Relaxed structures from a DFT study of these cases:
- a 2-atom Ta cluster on bare TiN(100)
- a single Ta adatom on bare TiN(100)
- a 3-atom Ta cluster on bare TiN(100)
- a 4-atom Ta cluster on bare TiN(100)
- a 5-atom Ta cluster on bare TiN(100)
- a 6-atom Ta cluster on bare TiN(100)

They can include metastable forms and reference structures, such as a clean host or a free molecule. Learned potentials proposed many of the starting structures, and made any amorphous part.

A slab (N52Ta5Ti52, net moment 2.5 μB), relaxed in r2SCAN+rVV10 with the first 52 atoms held:
109
Lattice="10.77 0 0 0 10.77 0 0 0 24.9" pbc="T T F"
N 0 0 2
Ti 2.071 0.414 2
N 4.142 0.828 2
Ti 6.214 1.243 2
N 8.285 1.657 2
Ti 10.356 2.071 2
N 1.657 2.485 2
Ti 3.728 2.9 2
N 5.799 3.314 2
Ti 7.87 3.728 2
N 9.942 4.142 2
Ti 1.243 4.556 2
N 3.314 4.971 2
Ti 5.385 5.385 2
N 7.456 5.799 2
Ti 9.527 6.214 2
N 0.828 6.628 2
Ti 2.9 7.042 2
N 4.971 7.456 2
Ti 7.042 7.87 2
N 9.113 8.285 2
Ti 0.414 8.699 2
N 2.485 9.113 2
Ti 4.556 9.527 2
N 6.628 9.942 2
Ti 8.699 10.356 2
Ti 0 0 4.112
N 2.071 0.414 4.112
Ti 4.142 0.828 4.112
N 6.214 1.243 4.112
Ti 8.285 1.657 4.112
N 10.356 2.071 4.112
Ti 1.657 2.485 4.112
N 3.728 2.9 4.112
Ti 5.799 3.314 4.112
N 7.87 3.728 4.112
Ti 9.942 4.142 4.112
N 1.243 4.556 4.112
Ti 3.314 4.971 4.112
N 5.385 5.385 4.112
Ti 7.456 5.799 4.112
N 9.527 6.214 4.112
Ti 0.828 6.628 4.112
N 2.9 7.042 4.112
Ti 4.971 7.456 4.112
N 7.042 7.87 4.112
Ti 9.113 8.285 4.112
N 0.414 8.699 4.112
Ti 2.485 9.113 4.112
N 4.556 9.527 4.112
Ti 6.628 9.942 4.112
N 8.699 10.356 4.112
N 0.003 0 6.229
Ti 2.08 0.422 6.214
Ti 10.346 2.073 6.216
N 1.658 2.487 6.248
N 5.799 3.314 6.207
N 9.94 4.141 6.248
Ti 1.252 4.555 6.216
Ti 9.518 6.205 6.214
N 0.825 6.628 6.229
Ti 2.907 7.036 6.21
N 4.969 7.458 6.249
Ti 7.036 7.864 6.215
N 9.115 8.284 6.23
Ti 0.414 8.699 6.199
N 2.483 9.113 6.23
Ti 4.562 9.534 6.215
N 6.63 9.94 6.249
Ti 8.692 10.361 6.21
N 4.142 0.828 6.257
Ti 6.215 1.234 6.291
N 8.286 1.654 6.257
Ti 3.75 2.905 6.297
Ti 7.848 3.722 6.297
N 3.313 4.973 6.257
Ti 5.383 5.394 6.291
N 7.456 5.8 6.257
Ti 1.603 2.468 8.248
Ti 9.996 4.16 8.248
Ti 0.8 6.649 8.225
Ti 9.145 8.306 8.226
Ti 2.454 9.091 8.226
Ti 0.028 10.749 8.226
Ti 4.061 0.725 8.319
Ti 8.402 1.586 8.32
Ti 5.799 3.314 8.291
Ti 3.197 5.042 8.32
Ti 7.538 5.903 8.319
Ti 4.936 7.53 8.281
Ti 6.663 9.868 8.281
N 2.056 0.4 8.385
N 6.223 1.198 8.355
N 10.373 2.06 8.391
N 3.707 2.899 8.402
N 7.891 3.729 8.402
N 1.225 4.567 8.391
N 5.375 5.43 8.355
N 9.542 6.228 8.385
N 2.865 7.064 8.364
N 7.066 7.887 8.384
N 0.414 8.699 8.371
N 4.532 9.511 8.384
N 8.733 10.334 8.364
Ta 6.193 1.324 10.378
Ta 4.218 3.001 10.437
Ta 7.38 3.627 10.437
Ta 5.405 5.304 10.378
Ta 5.799 3.314 12.492

A slab (N52Ta5Ti52, net moment 1.9 μB), relaxed in RPBE with the first 52 atoms held:
109
Lattice="10.77 0 0 0 10.77 0 0 0 24.9" pbc="T T F"
N 0 0 2
Ti 2.071 0.414 2
N 4.142 0.828 2
Ti 6.214 1.243 2
N 8.285 1.657 2
Ti 10.356 2.071 2
N 1.657 2.485 2
Ti 3.728 2.9 2
N 5.799 3.314 2
Ti 7.87 3.728 2
N 9.942 4.142 2
Ti 1.243 4.556 2
N 3.314 4.971 2
Ti 5.385 5.385 2
N 7.456 5.799 2
Ti 9.527 6.214 2
N 0.828 6.628 2
Ti 2.9 7.042 2
N 4.971 7.456 2
Ti 7.042 7.87 2
N 9.113 8.285 2
Ti 0.414 8.699 2
N 2.485 9.113 2
Ti 4.556 9.527 2
N 6.628 9.942 2
Ti 8.699 10.356 2
Ti 0 0 4.112
N 2.071 0.414 4.112
Ti 4.142 0.828 4.112
N 6.214 1.243 4.112
Ti 8.285 1.657 4.112
N 10.356 2.071 4.112
Ti 1.657 2.485 4.112
N 3.728 2.9 4.112
Ti 5.799 3.314 4.112
N 7.87 3.728 4.112
Ti 9.942 4.142 4.112
N 1.243 4.556 4.112
Ti 3.314 4.971 4.112
N 5.385 5.385 4.112
Ti 7.456 5.799 4.112
N 9.527 6.214 4.112
Ti 0.828 6.628 4.112
N 2.9 7.042 4.112
Ti 4.971 7.456 4.112
N 7.042 7.87 4.112
Ti 9.113 8.285 4.112
N 0.414 8.699 4.112
Ti 2.485 9.113 4.112
N 4.556 9.527 4.112
Ti 6.628 9.942 4.112
N 8.699 10.356 4.112
Ti 1.247 4.548 6.247
Ti 9.525 6.198 6.24
Ti 7.028 7.876 6.25
Ti 0.421 8.703 6.244
Ti 8.688 10.366 6.247
Ti 2.059 0.416 6.329
N 4.143 0.83 6.251
Ti 6.231 1.247 6.326
N 8.293 1.657 6.294
N 1.658 2.492 6.291
N 5.802 3.319 6.306
Ti 7.874 3.72 6.255
N 9.947 4.14 6.293
N 3.319 4.974 6.29
Ti 5.39 5.383 6.257
N 7.457 5.801 6.264
N 0.828 6.624 6.262
Ti 2.906 7.054 6.263
N 4.968 7.462 6.295
N 9.107 8.277 6.261
N 2.484 9.111 6.298
N 6.621 9.938 6.303
N 10.762 10.766 6.277
Ti 10.36 2.067 6.383
Ti 3.731 2.889 6.367
Ti 4.544 9.546 6.372
Ti 4.153 0.837 8.346
Ti 3.306 5.05 8.323
Ti 7.466 5.821 8.289
Ti 0.819 6.615 8.286
Ti 4.99 7.407 8.33
Ti 9.114 8.236 8.279
N 2.046 0.407 8.366
N 6.25 1.252 8.405
Ti 8.309 1.688 8.398
N 10.369 2.065 8.435
Ti 1.649 2.592 8.426
Ti 5.852 3.417 8.403
N 7.879 3.769 8.435
Ti 9.934 4.219 8.361
N 1.255 4.606 8.432
Ti 2.429 9.004 8.389
Ti 6.699 9.862 8.404
N 8.687 10.293 8.415
Ti 10.679 10.66 8.386
N 5.399 5.409 8.487
N 9.528 6.213 8.475
N 2.894 7.032 8.496
N 7.049 7.854 8.474
N 0.388 8.661 8.451
N 4.537 9.526 8.547
N 3.735 2.927 8.552
Ta 1.995 0.492 10.395
Ta 6.208 1.227 10.433
Ta 10.482 1.911 10.42
Ta 3.838 2.373 10.592
Ta 4.447 10.125 10.585

A slab (N52Ta5Ti52, net moment 0.6 μB), relaxed in PBEsol with the first 52 atoms held:
109
Lattice="10.77 0 0 0 10.77 0 0 0 24.9" pbc="T T F"
N 0 0 2
Ti 2.071 0.414 2
N 4.142 0.828 2
Ti 6.214 1.243 2
N 8.285 1.657 2
Ti 10.356 2.071 2
N 1.657 2.485 2
Ti 3.728 2.9 2
N 5.799 3.314 2
Ti 7.87 3.728 2
N 9.942 4.142 2
Ti 1.243 4.556 2
N 3.314 4.971 2
Ti 5.385 5.385 2
N 7.456 5.799 2
Ti 9.527 6.214 2
N 0.828 6.628 2
Ti 2.9 7.042 2
N 4.971 7.456 2
Ti 7.042 7.87 2
N 9.113 8.285 2
Ti 0.414 8.699 2
N 2.485 9.113 2
Ti 4.556 9.527 2
N 6.628 9.942 2
Ti 8.699 10.356 2
Ti 0 0 4.112
N 2.071 0.414 4.112
Ti 4.142 0.828 4.112
N 6.214 1.243 4.112
Ti 8.285 1.657 4.112
N 10.356 2.071 4.112
Ti 1.657 2.485 4.112
N 3.728 2.9 4.112
Ti 5.799 3.314 4.112
N 7.87 3.728 4.112
Ti 9.942 4.142 4.112
N 1.243 4.556 4.112
Ti 3.314 4.971 4.112
N 5.385 5.385 4.112
Ti 7.456 5.799 4.112
N 9.527 6.214 4.112
Ti 0.828 6.628 4.112
N 2.9 7.042 4.112
Ti 4.971 7.456 4.112
N 7.042 7.87 4.112
Ti 9.113 8.285 4.112
N 0.414 8.699 4.112
Ti 2.485 9.113 4.112
N 4.556 9.527 4.112
Ti 6.628 9.942 4.112
N 8.699 10.356 4.112
Ti 2.059 0.418 6.246
N 4.144 0.831 6.178
Ti 6.233 1.246 6.247
N 8.294 1.658 6.236
N 1.658 2.494 6.223
N 5.805 3.322 6.241
Ti 7.876 3.718 6.194
N 9.947 4.142 6.233
Ti 1.248 4.547 6.188
N 3.319 4.978 6.23
Ti 5.39 5.384 6.194
N 7.457 5.801 6.209
Ti 9.526 6.198 6.181
N 0.827 6.623 6.207
Ti 2.904 7.054 6.199
N 4.968 7.46 6.235
Ti 7.028 7.876 6.188
N 9.107 8.277 6.207
Ti 0.421 8.703 6.183
N 2.482 9.109 6.235
N 6.623 9.935 6.241
Ti 8.687 10.369 6.189
N 10.76 10.762 6.217
Ti 10.361 2.066 6.298
Ti 3.731 2.89 6.287
Ti 4.543 9.546 6.293
N 2.047 0.406 8.247
Ti 4.149 0.838 8.217
Ti 9.934 4.216 8.246
Ti 3.305 5.051 8.22
Ti 7.465 5.819 8.189
Ti 0.819 6.612 8.187
Ti 4.99 7.405 8.224
Ti 9.113 8.238 8.181
N 6.247 1.253 8.289
Ti 8.314 1.688 8.284
N 10.377 2.063 8.317
Ti 1.652 2.599 8.298
Ti 5.851 3.419 8.282
N 7.878 3.766 8.327
N 1.256 4.607 8.326
N 0.389 8.661 8.336
Ti 2.428 8.999 8.27
Ti 6.702 9.861 8.287
N 8.685 10.29 8.313
Ti 10.678 10.659 8.275
N 3.735 2.922 8.418
N 5.398 5.408 8.364
N 9.529 6.211 8.352
N 2.895 7.033 8.374
N 7.048 7.853 8.354
N 4.534 9.532 8.423
Ta 2.006 0.498 10.231
Ta 6.175 1.222 10.269
Ta 10.523 1.9 10.258
Ta 3.83 2.358 10.412
Ta 4.435 10.136 10.404

A slab (N52Ta5Ti52, net moment 1.9 μB), relaxed in RPBE with the first 52 atoms held:
109
Lattice="10.77 0 0 0 10.77 0 0 0 24.9" pbc="T T F"
N 0 0 2
Ti 2.071 0.414 2
N 4.142 0.828 2
Ti 6.214 1.243 2
N 8.285 1.657 2
Ti 10.356 2.071 2
N 1.657 2.485 2
Ti 3.728 2.9 2
N 5.799 3.314 2
Ti 7.87 3.728 2
N 9.942 4.142 2
Ti 1.243 4.556 2
N 3.314 4.971 2
Ti 5.385 5.385 2
N 7.456 5.799 2
Ti 9.527 6.214 2
N 0.828 6.628 2
Ti 2.9 7.042 2
N 4.971 7.456 2
Ti 7.042 7.87 2
N 9.113 8.285 2
Ti 0.414 8.699 2
N 2.485 9.113 2
Ti 4.556 9.527 2
N 6.628 9.942 2
Ti 8.699 10.356 2
Ti 0 0 4.112
N 2.071 0.414 4.112
Ti 4.142 0.828 4.112
N 6.214 1.243 4.112
Ti 8.285 1.657 4.112
N 10.356 2.071 4.112
Ti 1.657 2.485 4.112
N 3.728 2.9 4.112
Ti 5.799 3.314 4.112
N 7.87 3.728 4.112
Ti 9.942 4.142 4.112
N 1.243 4.556 4.112
Ti 3.314 4.971 4.112
N 5.385 5.385 4.112
Ti 7.456 5.799 4.112
N 9.527 6.214 4.112
Ti 0.828 6.628 4.112
N 2.9 7.042 4.112
Ti 4.971 7.456 4.112
N 7.042 7.87 4.112
Ti 9.113 8.285 4.112
N 0.414 8.699 4.112
Ti 2.485 9.113 4.112
N 4.556 9.527 4.112
Ti 6.628 9.942 4.112
N 8.699 10.356 4.112
Ti 0.414 8.699 6.24
N 0.004 0 6.265
Ti 2.08 0.422 6.259
N 4.143 0.83 6.299
N 8.285 1.656 6.299
Ti 10.346 2.072 6.262
N 1.659 2.487 6.288
N 5.799 3.314 6.26
N 9.94 4.14 6.288
Ti 1.253 4.555 6.262
N 3.314 4.972 6.3
N 7.455 5.798 6.299
Ti 9.518 6.205 6.259
N 0.825 6.627 6.265
Ti 2.902 7.035 6.253
N 4.968 7.459 6.284
Ti 7.041 7.862 6.259
N 9.116 8.284 6.264
N 2.483 9.114 6.264
Ti 4.557 9.536 6.259
N 6.63 9.939 6.284
Ti 8.696 10.362 6.253
Ti 6.215 1.239 6.35
Ti 3.75 2.905 6.354
Ti 7.849 3.723 6.354
Ti 5.384 5.389 6.35
Ti 1.604 2.47 8.316
Ti 9.995 4.158 8.315
Ti 0.802 6.648 8.289
Ti 4.936 7.534 8.323
Ti 9.143 8.304 8.289
Ti 2.456 9.094 8.289
Ti 6.662 9.864 8.323
Ti 0.026 10.75 8.289
Ti 4.062 0.727 8.388
Ti 8.398 1.585 8.389
Ti 5.799 3.314 8.377
Ti 3.2 5.043 8.389
Ti 7.536 5.901 8.388
N 2.054 0.399 8.476
N 6.224 1.193 8.46
N 10.374 2.06 8.484
N 3.708 2.899 8.506
N 7.89 3.729 8.505
N 1.225 4.568 8.484
N 5.374 5.435 8.46
N 9.544 6.229 8.476
N 2.868 7.068 8.458
N 7.063 7.887 8.475
N 0.414 8.699 8.456
N 4.536 9.511 8.475
N 8.731 10.33 8.458
Ta 6.193 1.316 10.51
Ta 5.405 5.312 10.51
Ta 4.208 2.999 10.569
Ta 7.39 3.629 10.569
Ta 5.799 3.314 12.66

A slab (N52Ta5Ti52, net moment 1.6 μB), relaxed in PBEsol with the first 52 atoms held:
109
Lattice="10.77 0 0 0 10.77 0 0 0 24.9" pbc="T T F"
N 0 0 2
Ti 2.071 0.414 2
N 4.142 0.828 2
Ti 6.214 1.243 2
N 8.285 1.657 2
Ti 10.356 2.071 2
N 1.657 2.485 2
Ti 3.728 2.9 2
N 5.799 3.314 2
Ti 7.87 3.728 2
N 9.942 4.142 2
Ti 1.243 4.556 2
N 3.314 4.971 2
Ti 5.385 5.385 2
N 7.456 5.799 2
Ti 9.527 6.214 2
N 0.828 6.628 2
Ti 2.9 7.042 2
N 4.971 7.456 2
Ti 7.042 7.87 2
N 9.113 8.285 2
Ti 0.414 8.699 2
N 2.485 9.113 2
Ti 4.556 9.527 2
N 6.628 9.942 2
Ti 8.699 10.356 2
Ti 0 0 4.112
N 2.071 0.414 4.112
Ti 4.142 0.828 4.112
N 6.214 1.243 4.112
Ti 8.285 1.657 4.112
N 10.356 2.071 4.112
Ti 1.657 2.485 4.112
N 3.728 2.9 4.112
Ti 5.799 3.314 4.112
N 7.87 3.728 4.112
Ti 9.942 4.142 4.112
N 1.243 4.556 4.112
Ti 3.314 4.971 4.112
N 5.385 5.385 4.112
Ti 7.456 5.799 4.112
N 9.527 6.214 4.112
Ti 0.828 6.628 4.112
N 2.9 7.042 4.112
Ti 4.971 7.456 4.112
N 7.042 7.87 4.112
Ti 9.113 8.285 4.112
N 0.414 8.699 4.112
Ti 2.485 9.113 4.112
N 4.556 9.527 4.112
Ti 6.628 9.942 4.112
N 8.699 10.356 4.112
N 0.004 0 6.209
Ti 2.079 0.423 6.196
N 4.141 0.828 6.236
N 8.287 1.654 6.236
Ti 10.346 2.073 6.197
N 1.657 2.487 6.228
N 5.799 3.314 6.187
N 9.942 4.141 6.228
Ti 1.252 4.555 6.196
N 3.311 4.974 6.236
N 7.457 5.8 6.236
Ti 9.52 6.205 6.196
N 0.825 6.628 6.209
Ti 2.903 7.035 6.191
N 4.968 7.461 6.223
Ti 7.041 7.861 6.196
N 9.116 8.284 6.209
Ti 0.414 8.699 6.181
N 2.482 9.113 6.209
Ti 4.558 9.537 6.196
N 6.631 9.937 6.223
Ti 8.695 10.362 6.191
Ti 6.215 1.238 6.265
Ti 3.749 2.905 6.27
Ti 7.85 3.723 6.27
Ti 5.384 5.389 6.266
Ti 1.602 2.469 8.212
Ti 5.799 3.314 8.247
Ti 9.996 4.159 8.212
Ti 0.802 6.647 8.19
Ti 4.936 7.536 8.214
Ti 9.142 8.305 8.189
Ti 2.457 9.092 8.189
Ti 6.662 9.862 8.214
Ti 0.027 10.75 8.19
Ti 4.061 0.722 8.271
N 6.224 1.193 8.335
Ti 8.402 1.583 8.271
Ti 3.197 5.044 8.271
N 5.375 5.435 8.335
Ti 7.538 5.905 8.27
N 2.869 7.067 8.345
N 0.414 8.699 8.338
N 8.73 10.331 8.345
N 2.055 0.399 8.357
N 10.373 2.06 8.362
N 3.713 2.9 8.377
N 7.885 3.728 8.377
N 1.225 4.568 8.362
N 9.543 6.229 8.357
N 7.062 7.887 8.358
N 4.536 9.511 8.358
Ta 6.189 1.337 10.344
Ta 5.409 5.291 10.344
Ta 4.221 3.001 10.388
Ta 7.377 3.626 10.389
Ta 5.799 3.314 12.438

A slab (N52Ta6Ti52, net moment 3.5 μB), relaxed in r2SCAN+rVV10 with the first 52 atoms held:
110
Lattice="10.77 0 0 0 10.77 0 0 0 24.9" pbc="T T F"
N 0 0 2
Ti 2.071 0.414 2
N 4.142 0.828 2
Ti 6.214 1.243 2
N 8.285 1.657 2
Ti 10.356 2.071 2
N 1.657 2.485 2
Ti 3.728 2.9 2
N 5.799 3.314 2
Ti 7.87 3.728 2
N 9.942 4.142 2
Ti 1.243 4.556 2
N 3.314 4.971 2
Ti 5.385 5.385 2
N 7.456 5.799 2
Ti 9.527 6.214 2
N 0.828 6.628 2
Ti 2.9 7.042 2
N 4.971 7.456 2
Ti 7.042 7.87 2
N 9.113 8.285 2
Ti 0.414 8.699 2
N 2.485 9.113 2
Ti 4.556 9.527 2
N 6.628 9.942 2
Ti 8.699 10.356 2
Ti 0 0 4.112
N 2.071 0.414 4.112
Ti 4.142 0.828 4.112
N 6.214 1.243 4.112
Ti 8.285 1.657 4.112
N 10.356 2.071 4.112
Ti 1.657 2.485 4.112
N 3.728 2.9 4.112
Ti 5.799 3.314 4.112
N 7.87 3.728 4.112
Ti 9.942 4.142 4.112
N 1.243 4.556 4.112
Ti 3.314 4.971 4.112
N 5.385 5.385 4.112
Ti 7.456 5.799 4.112
N 9.527 6.214 4.112
Ti 0.828 6.628 4.112
N 2.9 7.042 4.112
Ti 4.971 7.456 4.112
N 7.042 7.87 4.112
Ti 9.113 8.285 4.112
N 0.414 8.699 4.112
Ti 2.485 9.113 4.112
N 4.556 9.527 4.112
Ti 6.628 9.942 4.112
N 8.699 10.356 4.112
Ti 2.089 0.416 6.2
Ti 10.353 2.067 6.205
N 1.657 2.479 6.238
N 5.801 3.308 6.194
N 9.949 4.139 6.24
Ti 1.243 4.557 6.195
N 3.306 4.974 6.24
N 7.454 5.805 6.194
N 0.828 6.634 6.238
Ti 2.903 7.046 6.205
Ti 0.397 8.697 6.2
N 2.486 9.116 6.233
Ti 4.58 9.535 6.221
Ti 8.675 10.348 6.221
N -0.001 10.767 6.233
N 4.148 0.825 6.269
Ti 6.216 1.248 6.331
N 8.287 1.649 6.27
Ti 3.725 2.893 6.275
Ti 7.883 3.728 6.266
Ti 5.373 5.385 6.266
Ti 9.531 6.22 6.275
N 4.968 7.464 6.27
Ti 7.04 7.865 6.331
N 9.107 8.289 6.269
N 6.628 9.942 6.294
Ti 2.461 9.118 8.226
Ti 0.024 10.765 8.226
Ti 8.384 1.609 8.344
Ti 1.604 2.45 8.26
N 3.701 2.896 8.304
Ti 5.807 3.31 8.26
N 7.909 3.743 8.3
Ti 10.037 4.101 8.301
N 1.243 4.557 8.344
Ti 3.218 5.012 8.301
N 5.347 5.37 8.3
Ti 7.448 5.803 8.26
N 9.554 6.217 8.304
Ti 0.881 6.663 8.259
Ti 4.872 7.505 8.344
N 2.058 0.39 8.358
Ti 4.09 0.753 8.356
N 10.38 2.055 8.387
N 2.876 7.058 8.387
Ti 9.165 8.36 8.356
N 0.427 8.723 8.358
N 4.529 9.521 8.39
Ti 6.628 9.941 8.352
N 8.726 10.362 8.39
N 6.233 1.254 8.452
N 7.022 7.859 8.452
Ta 3.801 2.912 10.309
Ta 7.822 4.023 10.334
Ta 5.434 5.091 10.333
Ta 9.454 6.202 10.308
Ta 6.104 1.868 10.454
Ta 7.151 7.246 10.454

A slab (N52Ta6Ti52, net moment 0.6 μB), relaxed in r2SCAN+rVV10 with the first 52 atoms held:
110
Lattice="10.77 0 0 0 10.77 0 0 0 24.9" pbc="T T F"
N 0 0 2
Ti 2.071 0.414 2
N 4.142 0.828 2
Ti 6.214 1.243 2
N 8.285 1.657 2
Ti 10.356 2.071 2
N 1.657 2.485 2
Ti 3.728 2.9 2
N 5.799 3.314 2
Ti 7.87 3.728 2
N 9.942 4.142 2
Ti 1.243 4.556 2
N 3.314 4.971 2
Ti 5.385 5.385 2
N 7.456 5.799 2
Ti 9.527 6.214 2
N 0.828 6.628 2
Ti 2.9 7.042 2
N 4.971 7.456 2
Ti 7.042 7.87 2
N 9.113 8.285 2
Ti 0.414 8.699 2
N 2.485 9.113 2
Ti 4.556 9.527 2
N 6.628 9.942 2
Ti 8.699 10.356 2
Ti 0 0 4.112
N 2.071 0.414 4.112
Ti 4.142 0.828 4.112
N 6.214 1.243 4.112
Ti 8.285 1.657 4.112
N 10.356 2.071 4.112
Ti 1.657 2.485 4.112
N 3.728 2.9 4.112
Ti 5.799 3.314 4.112
N 7.87 3.728 4.112
Ti 9.942 4.142 4.112
N 1.243 4.556 4.112
Ti 3.314 4.971 4.112
N 5.385 5.385 4.112
Ti 7.456 5.799 4.112
N 9.527 6.214 4.112
Ti 0.828 6.628 4.112
N 2.9 7.042 4.112
Ti 4.971 7.456 4.112
N 7.042 7.87 4.112
Ti 9.113 8.285 4.112
N 0.414 8.699 4.112
Ti 2.485 9.113 4.112
N 4.556 9.527 4.112
Ti 6.628 9.942 4.112
N 8.699 10.356 4.112
Ti 2.08 0.42 6.212
Ti 10.341 2.076 6.211
N 1.654 2.482 6.234
N 5.799 3.314 6.216
N 9.945 4.145 6.234
Ti 1.258 4.552 6.211
Ti 9.519 6.207 6.212
N 0.829 6.631 6.23
Ti 2.91 7.038 6.215
Ti 7.037 7.864 6.217
N 9.113 8.287 6.23
Ti 0.414 8.699 6.2
N 2.486 9.111 6.23
Ti 4.562 9.533 6.217
Ti 8.688 10.36 6.215
N -0.001 10.767 6.23
N 4.144 0.826 6.26
Ti 6.208 1.261 6.317
N 8.281 1.653 6.26
Ti 3.727 2.899 6.271
Ti 7.871 3.729 6.27
N 3.317 4.975 6.26
Ti 5.391 5.367 6.317
N 7.455 5.802 6.26
N 4.973 7.454 6.26
N 6.625 9.944 6.26
Ti 0.809 6.658 8.225
Ti 9.135 8.308 8.228
Ti 2.464 9.09 8.228
Ti 0.02 10.74 8.226
Ti 4.093 0.712 8.322
Ti 8.367 1.564 8.319
Ti 1.584 2.449 8.259
N 3.688 2.892 8.28
Ti 5.799 3.314 8.321
N 7.91 3.736 8.28
Ti 10.015 4.178 8.259
Ti 3.232 5.063 8.319
Ti 7.505 5.916 8.322
Ti 4.953 7.51 8.267
Ti 6.646 9.888 8.267
N 2.051 0.384 8.361
N 10.368 2.047 8.372
N 1.23 4.58 8.372
N 9.547 6.244 8.361
N 2.883 7.058 8.389
N 7.053 7.889 8.398
N 0.414 8.699 8.37
N 4.545 9.509 8.398
N 8.716 10.34 8.389
N 6.215 1.218 8.477
N 5.384 5.41 8.477
Ta 3.695 2.902 10.303
Ta 7.904 3.726 10.303
Ta 6.098 1.802 10.556
Ta 5.501 4.827 10.556
Ta 4.682 3.096 12.698
Ta 6.918 3.533 12.7

A slab (N52Ta6Ti52, net moment 0.8 μB), relaxed in r2SCAN+rVV10 with the first 52 atoms held:
110
Lattice="10.77 0 0 0 10.77 0 0 0 24.9" pbc="T T F"
N 0 0 2
Ti 2.071 0.414 2
N 4.142 0.828 2
Ti 6.214 1.243 2
N 8.285 1.657 2
Ti 10.356 2.071 2
N 1.657 2.485 2
Ti 3.728 2.9 2
N 5.799 3.314 2
Ti 7.87 3.728 2
N 9.942 4.142 2
Ti 1.243 4.556 2
N 3.314 4.971 2
Ti 5.385 5.385 2
N 7.456 5.799 2
Ti 9.527 6.214 2
N 0.828 6.628 2
Ti 2.9 7.042 2
N 4.971 7.456 2
Ti 7.042 7.87 2
N 9.113 8.285 2
Ti 0.414 8.699 2
N 2.485 9.113 2
Ti 4.556 9.527 2
N 6.628 9.942 2
Ti 8.699 10.356 2
Ti 0 0 4.112
N 2.071 0.414 4.112
Ti 4.142 0.828 4.112
N 6.214 1.243 4.112
Ti 8.285 1.657 4.112
N 10.356 2.071 4.112
Ti 1.657 2.485 4.112
N 3.728 2.9 4.112
Ti 5.799 3.314 4.112
N 7.87 3.728 4.112
Ti 9.942 4.142 4.112
N 1.243 4.556 4.112
Ti 3.314 4.971 4.112
N 5.385 5.385 4.112
Ti 7.456 5.799 4.112
N 9.527 6.214 4.112
Ti 0.828 6.628 4.112
N 2.9 7.042 4.112
Ti 4.971 7.456 4.112
N 7.042 7.87 4.112
Ti 9.113 8.285 4.112
N 0.414 8.699 4.112
Ti 2.485 9.113 4.112
N 4.556 9.527 4.112
Ti 6.628 9.942 4.112
N 8.699 10.356 4.112
N 4.144 0.83 6.214
N 1.656 2.489 6.247
Ti 7.875 3.712 6.215
Ti 1.241 4.548 6.196
N 3.318 4.976 6.241
Ti 5.393 5.379 6.212
N 7.457 5.8 6.229
Ti 9.524 6.2 6.198
N 0.827 6.626 6.226
Ti 2.905 7.06 6.208
N 4.97 7.46 6.247
Ti 7.029 7.88 6.208
N 9.108 8.279 6.227
Ti 0.421 8.709 6.205
Ti 8.692 10.372 6.215
N 10.763 10.766 6.243
Ti 2.06 0.409 6.286
Ti 6.228 1.246 6.295
N 8.291 1.655 6.263
Ti 10.361 2.061 6.341
Ti 3.734 2.881 6.286
N 5.804 3.316 6.261
N 9.945 4.139 6.255
N 2.483 9.112 6.254
Ti 4.544 9.552 6.3
N 6.624 9.942 6.261
Ti 3.303 5.045 8.236
Ti 7.468 5.824 8.226
Ti 0.816 6.61 8.219
Ti 4.988 7.409 8.249
Ti 9.119 8.237 8.22
N 2.046 0.398 8.303
Ti 4.144 0.841 8.303
Ti 8.302 1.683 8.335
Ti 1.63 2.601 8.346
Ti 5.859 3.43 8.326
Ti 9.93 4.218 8.292
N 1.25 4.607 8.333
Ti 2.416 8.997 8.32
Ti 6.716 9.852 8.326
N 8.692 10.291 8.341
Ti 10.691 10.663 8.332
N 6.258 1.253 8.389
N 10.36 2.061 8.379
N 3.722 2.942 8.401
N 7.878 3.767 8.355
N 5.398 5.408 8.389
N 9.528 6.212 8.384
N 2.891 7.03 8.388
N 7.051 7.853 8.38
N 0.388 8.659 8.365
N 4.543 9.514 8.407
Ta 2.041 0.485 10.344
Ta 10.558 1.913 10.339
Ta 6.095 1.226 10.424
Ta 4.423 10.026 10.449
Ta 3.795 2.472 10.459
Ta 4.057 0.854 12.481
